Relaxed point defects in GaInO3 (Pnma)

Each is one defect in a periodic cell, named by the atoms that it adds and removes. Nearby atoms may have rearranged, and its site needn't be the most stable one. Unless it was free, the lattice is the bulk crystal's, which may come from another functional.

Sn in place of one In atom (Ga24In23O72Sn, charge +1), loosely relaxed in r2SCAN:
120
Lattice="6.022 -9.6817 0 6.022 9.6817 0 0 0 12.6678" pbc="T T T"
O 2.346 0.808 0.919
O 8.416 -5.662 0.994
O 2.393 -2.403 0.994
O 8.415 -2.422 1.011
O 8.405 0.808 1.013
O 8.416 4.039 1.012
O 5.256 -5.663 1.09
O 5.241 -2.419 1.092
O 5.217 0.808 1.111
O 11.261 0.808 1.084
O 5.242 4.036 1.093
O 5.255 7.279 1.088
In 3.907 -4.043 1.215
In 3.898 -0.815 1.236
In 9.907 -0.804 1.224
In 3.899 2.432 1.236
In 9.908 2.42 1.226
In 3.906 5.658 1.215
Ga 6.838 -5.648 2.012
Ga 6.832 -2.422 2.006
Ga 0.789 0.808 2.008
Ga 6.823 0.808 2.008
Ga 6.833 4.039 2.007
Ga 6.835 7.265 2.011
O 6.857 2.423 2.949
O 6.894 -7.269 2.951
O 6.868 -4.036 2.952
O 0.872 -0.797 2.952
O 6.857 -0.807 2.95
O 6.869 5.653 2.952
O 3.869 -4.033 3.364
O 3.849 -0.801 3.372
O 9.895 -0.807 3.371
O 3.849 2.417 3.372
O 9.895 2.422 3.373
O 3.869 5.651 3.364
Ga 3.829 -5.644 4.322
Ga 3.823 -2.422 4.319
Ga 9.85 -2.42 4.323
Ga 3.822 0.808 4.333
Ga 9.849 0.807 4.32
Ga 3.824 4.039 4.318
In 6.913 -7.261 5.12
In 6.905 -4.032 5.116
In 0.89 -0.804 5.122
In 6.91 -0.808 5.11
In 6.91 2.424 5.109
In 6.904 5.649 5.116
O 8.254 -5.645 5.215
O 2.231 -2.42 5.215
O 8.253 -2.421 5.209
O 2.234 0.808 5.234
O 8.253 0.808 5.209
O 8.253 4.038 5.207
O 5.408 -5.651 5.325
O 5.399 -2.418 5.321
O 5.406 0.808 5.318
O 11.43 0.808 5.318
O 5.399 4.033 5.321
O 5.407 7.268 5.326
O 6.64 -0.811 7.347
O 6.64 2.425 7.346
O 6.647 -7.273 7.369
O 6.641 -4.033 7.356
O 0.624 -0.793 7.37
O 6.639 5.648 7.356
O 3.794 -4.035 7.474
O 3.788 -0.797 7.481
O 9.813 -0.811 7.461
In 5.148 0.806 7.539
In 11.146 0.808 7.538
O 3.788 2.411 7.481
O 9.812 2.428 7.459
O 3.795 5.65 7.474
In 5.142 -5.647 7.559
In 5.133 -2.417 7.553
In 5.133 4.033 7.553
In 5.141 7.264 7.561
Ga 8.216 2.421 8.35
Ga 8.218 -4.028 8.356
Ga 2.196 -0.817 8.365
Ga 8.215 -0.804 8.351
Ga 2.197 2.431 8.366
Ga 8.216 5.641 8.356
O 8.177 -5.642 9.314
O 2.155 -2.425 9.313
O 8.177 -2.415 9.307
O 8.178 0.808 9.303
O 8.177 4.03 9.308
O 2.177 0.807 9.371
O 5.195 -5.655 9.727
O 5.154 -2.418 9.722
O 5.173 0.807 9.697
O 11.196 0.81 9.7
O 5.154 4.031 9.721
O 5.195 7.27 9.729
Ga 5.195 -7.27 10.649
Ga 5.215 -0.798 10.639
Ga 11.219 -0.794 10.647
Ga 5.218 2.413 10.639
Ga 5.204 -4.034 10.661
Ga 5.204 5.647 10.662
Sn 2.149 0.811 11.45
O 6.849 -7.327 11.502
In 8.145 -5.625 11.453
In 2.121 -2.443 11.452
In 8.14 -2.415 11.456
O 0.83 -0.737 11.5
In 8.142 0.808 11.455
In 8.14 4.03 11.458
O 6.793 -4.035 11.566
O 6.787 -0.803 11.566
O 3.588 -0.735 11.62
O 3.592 2.351 11.62
O 6.789 2.418 11.567
O 6.792 5.649 11.566
O 3.625 -4.033 11.657
O 9.656 -0.803 11.657
O 9.655 2.419 11.659
O 3.625 5.648 11.658
